Relaxed surfaces of GaIn3N4 (Pmn21)

Miller indices refer to the conventional cell with roughly a = 6.9 Å, b = 6.0 Å, c = 5.6 Å. A slab's termination, or an adsorbate's site, needn't be the most stable one. Unless it was free, the lattice is the bulk crystal's, which may come from another functional.

A (010) slab (4 Ga, 12 In and 16 N atoms), relaxed in r2SCAN:
32
Lattice="5.5858 0 0 0 6.9042 0 0 0 24.6327" pbc="T T F"
N 3.416 3.452 7.179
N 3.664 0 7.416
In 5.441 3.452 7.469
Ga 5.442 0 7.739
In 2.828 1.729 8.219
In 2.828 5.175 8.219
N 0.675 1.635 8.27
N 0.675 5.269 8.27
In 0.004 1.735 10.398
N 3.432 1.842 10.371
N 3.432 5.063 10.371
In 0.004 5.169 10.398
In 2.827 0 11.325
N 0.864 3.452 11.304
Ga 2.816 3.452 11.283
N 0.657 0 11.474
N 3.45 3.452 13.158
Ga 0.023 0 13.35
N 3.657 0 13.328
In 0.034 3.452 13.308
In 2.797 1.717 14.235
In 2.797 5.187 14.235
N 0.639 1.611 14.262
N 0.639 5.294 14.262
In 0.035 1.723 16.414
N 3.468 1.817 16.363
N 3.468 5.087 16.363
In 0.035 5.181 16.414
Ga 2.649 3.452 16.894
In 2.648 0 17.164
N 0.871 3.452 17.217
N 0.623 0 17.454

A (010) slab (4 Ga, 12 In and 16 N atoms), relaxed in r2SCAN:
32
Lattice="5.5858 0 0 0 6.9042 0 0 0 24.2718" pbc="T T F"
N 3.412 1.831 7.218
N 3.412 5.074 7.218
In 5.445 1.749 7.419
In 5.445 5.155 7.419
In 2.819 0 8.098
N 0.88 3.452 8.12
Ga 2.835 3.452 8.051
N 0.668 0 8.304
N 3.448 3.452 9.983
Ga 0 0 10.201
N 3.65 0 10.165
In 0.023 3.452 10.16
N 0.656 1.61 11.089
In 2.829 1.73 11.092
In 2.829 5.174 11.092
N 0.656 5.294 11.089
In 0.036 1.722 13.18
N 3.449 1.842 13.183
N 3.449 5.062 13.183
In 0.036 5.182 13.18
In 2.816 0 14.111
N 0.857 3.452 14.106
Ga 2.793 3.452 14.071
N 0.655 0 14.289
N 3.461 3.452 15.968
Ga 0.042 0 16.221
N 3.673 0 16.152
In 0.026 3.452 16.174
In 2.652 1.703 16.853
In 2.652 5.201 16.853
N 0.619 1.622 17.054
N 0.619 5.283 17.054

A (100) slab (4 Ga, 12 In and 16 N atoms), relaxed in r2SCAN with the first 16 atoms held:
32
Lattice="5.5858 0 0 0 5.9806 0 0 0 26.5331" pbc="T T F"
N 3.634 1.036 10.622
Ga 5.583 1.016 10.622
In 2.802 5.035 10.622
N 0.634 5.146 10.622
N 0.628 1.936 12.237
In 0.005 4.005 12.34
In 2.798 1.976 12.356
N 3.421 4.044 12.459
N 3.427 0.834 14.074
In 0.009 0.945 14.074
N 0.841 4.944 14.074
Ga 2.79 4.965 14.074
N 3.421 4.044 15.689
In 2.798 1.976 15.792
In 0.005 4.005 15.808
N 0.628 1.936 15.911
N 3.444 0.862 7.134
N 0.885 4.919 7.143
In 5.494 0.755 7.325
Ga 2.675 5.186 7.466
In 2.809 1.988 8.833
N 3.454 4.035 8.79
In 0.034 3.978 8.856
N 0.646 1.93 8.996
Ga 0.008 1.022 17.567
N 3.642 1.03 17.552
In 2.801 5.043 17.556
N 0.639 5.155 17.554
N 0.636 1.933 19.145
In 2.689 2.135 19.109
In 5.462 3.878 19.103
N 3.417 4.071 19.366

A (110) slab (6 Ga, 18 In and 24 N atoms), relaxed in r2SCAN with the first 16 atoms held:
48
Lattice="5.5858 0 0 0 9.1343 0 0 0 27.2827" pbc="T T F"
N 0.628 2.489 11.738
In 2.798 2.604 11.69
N 3.634 0.679 12.116
Ga 5.583 0.665 12.1
N 0.841 5.846 12.809
Ga 2.79 5.86 12.825
In 0.005 3.921 13.235
N 3.421 4.036 13.187
N 0.628 0.047 13.854
In 2.798 9.117 13.961
N 3.427 7.071 14.223
In 0.009 7.144 14.307
In 2.802 3.297 15.139
N 0.634 3.37 15.223
In 0.005 1.324 15.485
N 3.421 1.26 15.592
N 0.641 7.711 7.217
In 2.689 7.689 7.339
N 3.67 5.896 7.587
Ga 5.466 6.154 7.862
N 0.862 1.97 8.259
In 0.023 0.083 8.594
N 3.448 0.101 8.648
Ga 2.635 1.81 8.64
N 0.639 5.248 9.364
In 2.796 5.167 9.368
N 3.453 3.148 9.699
In 0.021 3.205 9.725
In 2.793 8.473 10.651
N 0.624 8.605 10.672
In 0.003 6.565 10.986
N 3.418 6.441 11.058
In 2.804 6.505 16.212
N 0.629 6.418 16.257
Ga 5.57 4.603 16.601
N 3.625 4.58 16.658
N 0.855 0.644 17.348
Ga 2.806 0.679 17.388
N 3.429 7.982 17.694
In 0.002 7.861 17.779
N 0.647 3.981 18.404
In 5.45 2.015 18.614
In 2.804 3.856 18.588
N 3.409 1.835 18.782
In 2.677 7.102 19.515
N 0.633 7.322 19.747
In 5.451 5.395 19.839
N 3.412 5.239 20.107

A (120) slab (8 Ga, 24 In and 32 N atoms), relaxed in r2SCAN:
64
Lattice="5.5858 0 0 0 15.0479 0 0 0 25.1569" pbc="T T F"
N 3.433 1.166 7.125
In 5.466 1.315 7.425
N 0.642 3.254 7.481
In 2.684 3.015 7.689
N 3.438 7.197 7.996
In 5.49 7.319 8.179
N 0.894 9.135 8.17
Ga 2.676 8.825 8.493
N 3.672 13.093 8.747
In 2.83 14.999 8.777
N 0.673 14.949 8.876
Ga 5.454 13.244 9.059
In 0.02 4 9.388
N 3.448 3.894 9.496
In 2.812 5.945 9.613
N 0.65 6.02 9.733
N 3.456 9.839 9.92
In 0.028 9.933 9.936
In 2.821 11.875 10.206
N 0.668 11.98 10.22
N 3.431 0.913 10.72
In 0.015 0.847 10.791
N 0.86 2.792 10.978
Ga 2.809 2.75 10.983
Ga 0.013 6.76 11.453
N 3.65 6.761 11.45
N 0.643 8.617 11.617
In 2.815 8.721 11.68
N 3.434 12.555 12.212
In 0.012 12.675 12.192
In 2.83 14.645 12.346
N 0.657 14.713 12.477
N 3.45 3.502 12.68
In 0.037 3.57 12.811
N 0.641 5.661 12.945
In 2.805 5.54 12.965
In 0.022 9.494 13.476
N 3.436 9.599 13.54
N 0.857 11.454 13.706
Ga 2.806 11.456 13.704
Ga 0.016 0.417 14.174
N 3.653 0.376 14.179
N 0.638 2.255 14.437
In 2.808 2.321 14.366
N 3.461 6.236 14.936
In 0.028 6.341 14.951
In 2.821 8.282 15.221
N 0.663 8.376 15.237
N 3.443 12.196 15.424
In 0.019 12.271 15.543
N 0.655 14.321 15.661
In 2.813 14.216 15.769
Ga 2.662 4.972 16.098
N 3.466 3.266 16.281
In 0.037 3.217 16.38
N 0.879 5.123 16.41
Ga 5.469 9.39 16.664
N 3.687 9.081 16.987
In 2.697 10.896 16.978
N 0.645 11.018 17.161
In 5.477 0.153 17.468
In 2.673 1.853 17.732
N 3.435 14.961 17.676
N 0.64 2.001 18.032
